Relaxed structures: Cmcm InBr(010) on F-43m InP(110)

6 cells of InBr(010) on 5 of InP(110), with [201] along [1-11]; the film is strained by +2.7% and −2.7% in the plane and +0.3% along its normal. The learned potential PET-MAD placed the film on the substrate, for up to three pairs of terminations. DFT then relaxed up to 6 Å on each side of the interface, with the rest of the substrate held and the rest of the film rigid, and the same atoms of each slab alone.

The interface (48 Br, 103 In and 55 P atoms), relaxed in r2SCAN+rVV10:
206
Lattice="-8.3241 5.886 0 -4.162 -11.772 0 0 0 60.48" pbc="T T F"
P -6.245 -7.537 7.2
P -10.407 -1.651 7.2
P -6.245 -1.651 7.2
P -2.083 -1.651 7.2
P -6.245 4.235 7.2
In -8.327 -6.304 7.861
In -4.165 -6.304 7.861
In -8.327 -0.418 7.861
In -4.165 -0.418 7.861
In -8.327 5.468 7.861
In -6.24 -8.842 9.42
In -10.403 -2.956 9.42
In -6.24 -2.956 9.42
In -2.079 -2.956 9.42
In -6.24 2.93 9.42
P -4.16 -10.306 9.52
P -8.322 -4.42 9.52
P -4.16 -4.42 9.52
P -8.322 1.466 9.52
P -4.16 1.466 9.52
P -6.242 -7.389 11.554
In -8.322 -5.907 11.614
In -4.16 -5.907 11.614
P -10.404 -1.503 11.554
P -6.242 -1.503 11.554
P -2.08 -1.503 11.554
In -8.322 -0.021 11.614
In -4.16 -0.021 11.614
P -6.242 4.383 11.554
In -8.322 5.865 11.614
P -4.162 -10.3 13.66
In -6.243 -8.829 13.66
P -8.324 -4.414 13.66
P -4.162 -4.415 13.66
In -10.405 -2.943 13.66
In -6.243 -2.943 13.66
In -2.081 -2.943 13.66
P -8.324 1.471 13.66
P -4.162 1.471 13.66
In -6.243 2.943 13.66
P -6.243 -7.357 15.741
In -8.324 -5.886 15.741
In -4.162 -5.886 15.741
P -10.405 -1.472 15.741
P -6.243 -1.472 15.741
P -2.081 -1.472 15.741
In -8.324 0 15.741
In -4.162 0 15.741
In 0 0 15.741
P -6.243 4.414 15.741
P -4.162 -10.3 17.822
In -6.243 -8.829 17.822
P -8.324 -4.414 17.822
P -4.162 -4.415 17.822
In -10.405 -2.943 17.822
In -6.243 -2.943 17.822
In -2.081 -2.943 17.822
P -8.324 1.471 17.822
P -4.162 1.471 17.822
In -6.243 2.943 17.822
P -6.243 -7.357 19.903
In -8.324 -5.886 19.903
In -4.162 -5.886 19.903
P -10.405 -1.472 19.903
P -6.243 -1.472 19.903
P -2.081 -1.472 19.903
In -8.324 0 19.903
In -4.162 0 19.903
In 0 0 19.903
P -6.243 4.414 19.903
P -4.162 -10.3 21.984
In -6.243 -8.829 21.984
P -8.324 -4.414 21.984
P -4.162 -4.415 21.984
In -10.405 -2.943 21.984
In -6.243 -2.943 21.984
In -2.081 -2.943 21.984
P -8.324 1.471 21.984
P -4.162 1.471 21.984
In -6.243 2.943 21.984
P -6.258 -7.299 24.007
In -4.14 -5.912 24.03
In -4.168 -0.046 24.016
In -0.012 -0.006 24.049
P -10.415 -7.347 24.077
In -8.351 -5.83 24.119
P -10.393 -1.505 24.102
P -6.248 -1.507 24.088
P -2.075 -1.509 24.075
In -8.315 -0.005 24.086
P -4.172 1.567 25.965
P -4.209 -10.284 26.124
In -6.253 -8.742 26.074
P -4.177 -4.52 26.135
In -2.1 -3.034 26.138
In -6.171 -2.921 26.229
P -8.3 1.396 26.23
In -6.28 2.985 26.199
P -8.321 -4.36 26.251
In -10.44 -2.919 26.255
In -4.035 0.084 27.991
In -8.357 5.65 27.979
P -6.279 -7.403 28.249
In -8.424 -6.007 28.202
P -2.165 -1.632 28.246
In -8.254 -0.292 28.19
In -4.116 -5.918 28.328
P -5.976 -1.526 28.393
P -6.299 4.259 28.417
P -10.418 -1.607 28.462
In -7.225 -9.47 29.546
In -3.923 -3.251 29.56
Br -4.612 -10.417 30.225
Br -8.531 1.04 30.548
In -10.255 -3.09 30.889
In -7.818 -5.312 31.033
In -7.784 3.979 31.084
In -5.517 -0.029 31.289
Br -8.696 -8.458 31.625
Br -5.361 -6.381 31.626
Br -6.997 -2.678 31.767
Br -3.021 -2.073 31.86
Br -8.577 -5.484 33.666
Br -6.089 -10.208 33.811
Br -10.761 -1.773 33.814
In -1.71 -4.662 33.867
Br -5.932 0.184 34.251
Br -7.914 3.999 34.322
In -5.406 -6.979 34.498
Br -4.568 -4.072 34.588
In -7.367 -2.716 34.731
In -5.002 3.066 34.72
In -3.015 -0.976 34.812
In -11.638 -4.771 34.905
In -7.245 -7.842 37.331
In -3.083 -5.88 37.331
In -9.326 -3.918 37.331
In -5.164 -1.956 37.331
In -1.002 0.006 37.331
In -7.245 1.968 37.331
Br -4.114 -8.822 37.939
Br -10.357 -6.86 37.939
Br -6.195 -4.898 37.939
Br -2.033 -2.936 37.939
Br -8.276 -0.975 37.939
Br -4.114 0.987 37.939
Br -7.235 -7.841 40.32
Br -3.073 -5.879 40.32
Br -9.316 -3.917 40.32
Br -5.154 -1.955 40.32
Br -0.992 0.007 40.32
Br -7.235 1.969 40.32
In -4.125 -8.816 40.932
In -10.368 -6.854 40.932
In -6.206 -4.892 40.932
In -2.044 -2.93 40.932
In -8.287 -0.968 40.932
In -4.125 0.994 40.932
In -6.205 -9.804 43.457
In -8.286 -5.88 43.457
In -4.124 -3.918 43.457
In -10.367 -1.956 43.457
In -6.205 0.006 43.457
In -8.286 3.93 43.457
Br -5.154 -6.861 44.065
Br -11.397 -4.899 44.065
Br -7.235 -2.936 44.065
Br -3.073 -0.974 44.065
Br -9.316 0.987 44.065
Br -5.154 2.95 44.065
Br -6.194 -9.803 46.446
Br -8.275 -5.879 46.446
Br -4.113 -3.917 46.446
Br -10.357 -1.955 46.446
Br -6.194 0.007 46.446
Br -8.275 3.931 46.446
In -5.165 -6.854 47.058
In -11.408 -4.892 47.058
In -7.246 -2.93 47.058
In -3.084 -0.968 47.058
In -9.327 0.994 47.058
In -5.165 2.956 47.058
In -7.247 -7.84 49.626
In -3.085 -5.878 49.626
In -9.328 -3.916 49.626
In -5.166 -1.955 49.626
In -1.004 0.007 49.626
In -7.247 1.97 49.626
Br -4.101 -8.814 50.234
Br -10.344 -6.852 50.234
Br -6.182 -4.89 50.234
Br -2.02 -2.928 50.234
Br -8.263 -0.966 50.234
Br -4.101 0.996 50.234
Br -7.222 -7.844 52.616
Br -3.06 -5.883 52.616
Br -9.303 -3.921 52.616
Br -5.141 -1.958 52.616
Br -0.979 0.003 52.616
Br -7.222 1.966 52.616
In -4.11 -8.828 53.241
In -10.353 -6.866 53.241
In -6.191 -4.904 53.241
In -2.029 -2.942 53.241
In -8.272 -0.98 53.241
In -4.11 0.982 53.241

The strained slab of Cmcm InBr(010) alone (48 Br and 48 In atoms), relaxed in r2SCAN+rVV10:
96
Lattice="-8.3241 5.886 0 -4.162 -11.772 0 0 0 35.84" pbc="T T F"
In -6.179 -9.822 6.877
In -8.26 -5.898 6.877
In -4.098 -3.936 6.877
In -10.341 -1.974 6.877
In -6.179 -0.012 6.877
In -8.26 3.912 6.877
Br -5.131 -6.872 7.494
Br -11.374 -4.91 7.494
Br -7.212 -2.948 7.494
Br -3.05 -0.986 7.494
Br -9.293 0.976 7.494
Br -5.131 2.938 7.494
Br -6.175 -9.814 9.876
Br -8.255 -5.89 9.876
Br -4.093 -3.928 9.876
Br -10.336 -1.966 9.876
Br -6.174 -0.004 9.876
Br -8.255 3.92 9.876
In -5.146 -6.87 10.484
In -11.389 -4.908 10.484
In -7.227 -2.946 10.484
In -3.065 -0.984 10.484
In -9.308 0.978 10.484
In -5.146 2.94 10.484
In -7.225 -7.855 13.053
In -3.063 -5.893 13.053
In -9.306 -3.931 13.053
In -5.144 -1.969 13.053
In -0.982 -0.007 13.053
In -7.225 1.955 13.053
Br -4.093 -8.836 13.661
Br -10.337 -6.874 13.661
Br -6.175 -4.912 13.661
Br -2.012 -2.95 13.661
Br -8.255 -0.988 13.661
Br -4.093 0.974 13.661
Br -7.215 -7.854 16.042
Br -3.053 -5.893 16.042
Br -9.296 -3.93 16.042
Br -5.134 -1.968 16.042
Br -0.972 -0.007 16.042
Br -7.215 1.955 16.042
In -4.104 -8.829 16.654
In -10.348 -6.867 16.654
In -6.185 -4.905 16.654
In -2.023 -2.943 16.654
In -8.267 -0.981 16.654
In -4.104 0.981 16.654
In -6.185 -9.817 19.179
In -8.266 -5.893 19.179
In -4.104 -3.931 19.179
In -10.347 -1.969 19.179
In -6.185 -0.007 19.179
In -8.266 3.917 19.179
Br -5.134 -6.874 19.787
Br -11.377 -4.912 19.787
Br -7.215 -2.95 19.787
Br -3.053 -0.988 19.787
Br -9.296 0.974 19.787
Br -5.134 2.936 19.787
Br -6.174 -9.816 22.169
Br -8.255 -5.892 22.169
Br -4.093 -3.93 22.169
Br -10.336 -1.968 22.169
Br -6.174 -0.007 22.169
Br -8.255 3.917 22.169
In -5.145 -6.867 22.781
In -11.388 -4.905 22.781
In -7.226 -2.943 22.781
In -3.064 -0.981 22.781
In -9.307 0.981 22.781
In -5.145 2.943 22.781
In -7.227 -7.854 25.348
In -3.065 -5.892 25.348
In -9.308 -3.93 25.348
In -5.146 -1.968 25.348
In -0.984 -0.006 25.348
In -7.227 1.956 25.348
Br -4.081 -8.827 25.956
Br -10.324 -6.865 25.956
Br -6.162 -4.903 25.956
Br -2 -2.941 25.956
Br -8.243 -0.979 25.956
Br -4.081 0.983 25.956
Br -7.202 -7.858 28.338
Br -3.04 -5.896 28.338
Br -9.283 -3.934 28.338
Br -5.121 -1.972 28.338
Br -0.959 -0.01 28.338
Br -7.202 1.952 28.338
In -4.089 -8.841 28.963
In -10.332 -6.879 28.963
In -6.17 -4.917 28.963
In -2.008 -2.955 28.963
In -8.252 -0.993 28.963
In -4.089 0.969 28.963
